Computed properties of MgPd5Al2 (I4/mmm)

This crystal was modelled from MgPt5Al2 (I4/mmm; itself a constructed crystal) by replacing Pt by Pd.

Method
Structure relaxed by r2SCAN in the program VASP. Relaxed separately: the machine-learned potential PET-OMat-S.

Computing times, on virtual CPUs of a shared Intel Xeon server
Method | k-points | One run
r2SCAN (VASP) | 9×9×9 | not given
r2SCAN (GPAW) | 9×9×9 | 10 min on 8 CPUs
v2-sregTM (VASP) | 9×9×9 | not given
PET-OMat-S | n/a | under 1 s on 1 CPU
One run is the wall time to compute the 8-atom cell from scratch, at fixed geometry with those k-points, plus any analysis of its bands, orbitals and charges, which differs between methods.

The density of states is a broadened average over interpolated bands, and can be 20% or more from the value at the Fermi level itself. A review of the runs doubts the density of states, as the average over energy may be far from the value at the Fermi level itself, and can even change the other way.

Properties
Property | Method and value
Formation energy (eV/atom) | r2SCAN gives −0.803, PET-OMat-S gives −0.797
Volume per atom (Å³) | r2SCAN gives 14.72, PET-OMat-S gives 15.08
Bulk modulus (GPa) | PET-OMat-S gives 131
Density of states at E_F (states/eV per atom) | r2SCAN gives 0.33

It has no band gap in r2SCAN, and the states at the Fermi level are mainly Pd d.

Stability
At 0 K, PET-OMat-S finds no imaginary vibration in a supercell of 32 atoms.

Structure
data_MgPd5Al2
_symmetry_space_group_name_H-M 'I4/mmm'
_symmetry_Int_Tables_number 139
_cell_length_a 4.086
_cell_length_b 4.086
_cell_length_c 14.11
_cell_angle_alpha 90
_cell_angle_beta 90
_cell_angle_gamma 90
loop_
_atom_site_label
_atom_site_fract_x
_atom_site_fract_y
_atom_site_fract_z
Mg1 0 0 0
Al1 0 0 0.2517
Pd1 0 0 0.5
Pd2 0 0.5 0.1395